Relaxed structures: SrZnOTe

One point defect at a time was put into SrZnOTe: Sr vacancy; Zn-on-Sr antisite. The perfect cell has 32 atoms. Its lattice was held, and the atoms relaxed.

SrZnOTe (P63mc), relaxed in PBEsol+U (our DFT code):
{"group": "P6_3mc", "cell": {"a": 4.15, "c": 12.282}, "sites": [["O", "2a", 0, 0, 0.456], ["Sr", "2b", "1/3", "2/3", 0.4999], ["Te", "2b", "1/3", "2/3", 0.2113], ["Zn", "2a", 0, 0, 0.3006]]}

A neutral Sr vacancy in SrZnOTe (P63mc), 32-atom cell, spin-polarized, relaxed in r2SCAN (our DFT code):
{"group": "P3m1", "cell": {"a": 8.368, "c": 12.374}, "sites": [["O", "1b", "1/3", "2/3", 0.0498], ["O", "1b", "1/3", "2/3", 0.5437], ["O", "3d", 0.3326, 0.1663, 0.5449], ["O", "3d", 0.3809, 0.1904, 0.0508], ["Sr", "1c", "2/3", "1/3", 0.5011], ["Sr", "3d", 0.167, 0.334, 0.501], ["Sr", "3d", 0.5003, 0.0006, 0.9978], ["Te", "1a", 0, 0, 0.286], ["Te", "1c", "2/3", "1/3", 0.7835], ["Te", "3d", 0.0017, 0.5009, 0.2936], ["Te", "3d", 0.1665, 0.333, 0.7868], ["Zn", "1b", "1/3", "2/3", 0.1998], ["Zn", "1b", "1/3", "2/3", 0.6962], ["Zn", "3d", 0.3294, 0.1647, 0.194], ["Zn", "3d", 0.3309, 0.1655, 0.6972]]}

A neutral Sr vacancy in SrZnOTe (P63mc), 32-atom cell, spin-polarized, relaxed in PBEsol (VASP):
{"group": "P3m1", "cell": {"a": 8.305, "c": 12.283}, "sites": [["O", "1b", "1/3", "2/3", 0.0488], ["O", "1b", "1/3", "2/3", 0.5419], ["O", "3d", 0.3328, 0.1664, 0.5434], ["O", "3d", 0.3786, 0.1893, 0.0492], ["Sr", "1c", "2/3", "1/3", 0.5017], ["Sr", "3d", 0.167, 0.3341, 0.5014], ["Sr", "3d", 0.5, 0, 0.9976], ["Te", "1a", 0, 0, 0.2882], ["Te", "1c", "2/3", "1/3", 0.7848], ["Te", "3d", 0.0008, 0.5004, 0.2945], ["Te", "3d", 0.1666, 0.3332, 0.7878], ["Zn", "1b", "1/3", "2/3", 0.2005], ["Zn", "1b", "1/3", "2/3", 0.6962], ["Zn", "3d", 0.3289, 0.1645, 0.1942], ["Zn", "3d", 0.3309, 0.1654, 0.6975]]}

A neutral Sr vacancy in SrZnOTe (P63mc), 32-atom cell, spin-polarized, relaxed in PBEsol+U (our DFT code):
{"group": "P3m1", "cell": {"a": 8.301, "c": 12.282}, "sites": [["O", "1b", "1/3", "2/3", 0.0477], ["O", "1b", "1/3", "2/3", 0.5412], ["O", "3d", 0.3329, 0.1665, 0.5429], ["O", "3d", 0.3795, 0.1898, 0.0484], ["Sr", "1c", "2/3", "1/3", 0.5021], ["Sr", "3d", 0.1669, 0.3338, 0.5018], ["Sr", "3d", 0.5002, 0.0005, 0.9978], ["Te", "1a", 0, 0, 0.2884], ["Te", "1c", "2/3", "1/3", 0.7852], ["Te", "3d", 0.0013, 0.5007, 0.2949], ["Te", "3d", 0.1666, 0.3332, 0.7881], ["Zn", "1b", "1/3", "2/3", 0.1999], ["Zn", "1b", "1/3", "2/3", 0.6962], ["Zn", "3d", 0.33, 0.165, 0.1943], ["Zn", "3d", 0.3311, 0.1655, 0.6977]]}

A neutral Zn-on-Sr antisite in SrZnOTe (P63mc), 32-atom cell, relaxed in r2SCAN (our DFT code):
{"group": "P3m1", "cell": {"a": 8.368, "c": 12.374}, "sites": [["O", "1b", "1/3", "2/3", 0.0427], ["O", "1b", "1/3", "2/3", 0.5415], ["O", "3d", 0.2772, 0.1386, 0.0429], ["O", "3d", 0.3372, 0.1686, 0.5483], ["Sr", "1c", "2/3", "1/3", 0.4999], ["Sr", "3d", 0.0089, 0.5045, 0.9958], ["Sr", "3d", 0.1668, 0.3335, 0.503], ["Te", "1a", 0, 0, 0.303], ["Te", "1c", "2/3", "1/3", 0.7942], ["Te", "3d", 0.1677, 0.3354, 0.7869], ["Te", "3d", 0.5024, 0.0048, 0.2776], ["Zn", "1a", 0, 0, 0.0293], ["Zn", "1b", "1/3", "2/3", 0.1976], ["Zn", "1b", "1/3", "2/3", 0.6959], ["Zn", "3d", 0.3139, 0.157, 0.1952], ["Zn", "3d", 0.3319, 0.166, 0.7018]]}

A neutral Zn-on-Sr antisite in SrZnOTe (P63mc), 32-atom cell, relaxed in PBEsol (VASP):
{"group": "P3m1", "cell": {"a": 8.305, "c": 12.283}, "sites": [["O", "1b", "1/3", "2/3", 0.0415], ["O", "1b", "1/3", "2/3", 0.5406], ["O", "3d", 0.2799, 0.14, 0.0406], ["O", "3d", 0.3367, 0.1684, 0.547], ["Sr", "1c", "2/3", "1/3", 0.5002], ["Sr", "3d", 0.0078, 0.5039, 0.9965], ["Sr", "3d", 0.1667, 0.3334, 0.5035], ["Te", "1a", 0, 0, 0.3026], ["Te", "1c", "2/3", "1/3", 0.7944], ["Te", "3d", 0.1675, 0.335, 0.7885], ["Te", "3d", 0.5026, 0.0052, 0.2787], ["Zn", "1a", 0, 0, 0.0278], ["Zn", "1b", "1/3", "2/3", 0.1981], ["Zn", "1b", "1/3", "2/3", 0.6968], ["Zn", "3d", 0.3149, 0.1574, 0.195], ["Zn", "3d", 0.3318, 0.1659, 0.7023]]}

A neutral Zn-on-Sr antisite in SrZnOTe (P63mc), 32-atom cell, relaxed in PBEsol+U (our DFT code):
{"group": "P3m1", "cell": {"a": 8.301, "c": 12.282}, "sites": [["O", "1b", "1/3", "2/3", 0.0411], ["O", "1b", "1/3", "2/3", 0.5399], ["O", "3d", 0.2815, 0.1407, 0.0402], ["O", "3d", 0.3366, 0.1683, 0.5463], ["Sr", "1c", "2/3", "1/3", 0.5005], ["Sr", "3d", 0.0082, 0.5041, 0.9968], ["Sr", "3d", 0.1668, 0.3335, 0.5036], ["Te", "1a", 0, 0, 0.3028], ["Te", "1c", "2/3", "1/3", 0.7946], ["Te", "3d", 0.1676, 0.3351, 0.7885], ["Te", "3d", 0.5026, 0.0052, 0.2791], ["Zn", "1a", 0, 0, 0.0276], ["Zn", "1b", "1/3", "2/3", 0.1986], ["Zn", "1b", "1/3", "2/3", 0.6968], ["Zn", "3d", 0.3149, 0.1575, 0.1953], ["Zn", "3d", 0.3321, 0.1661, 0.7023]]}
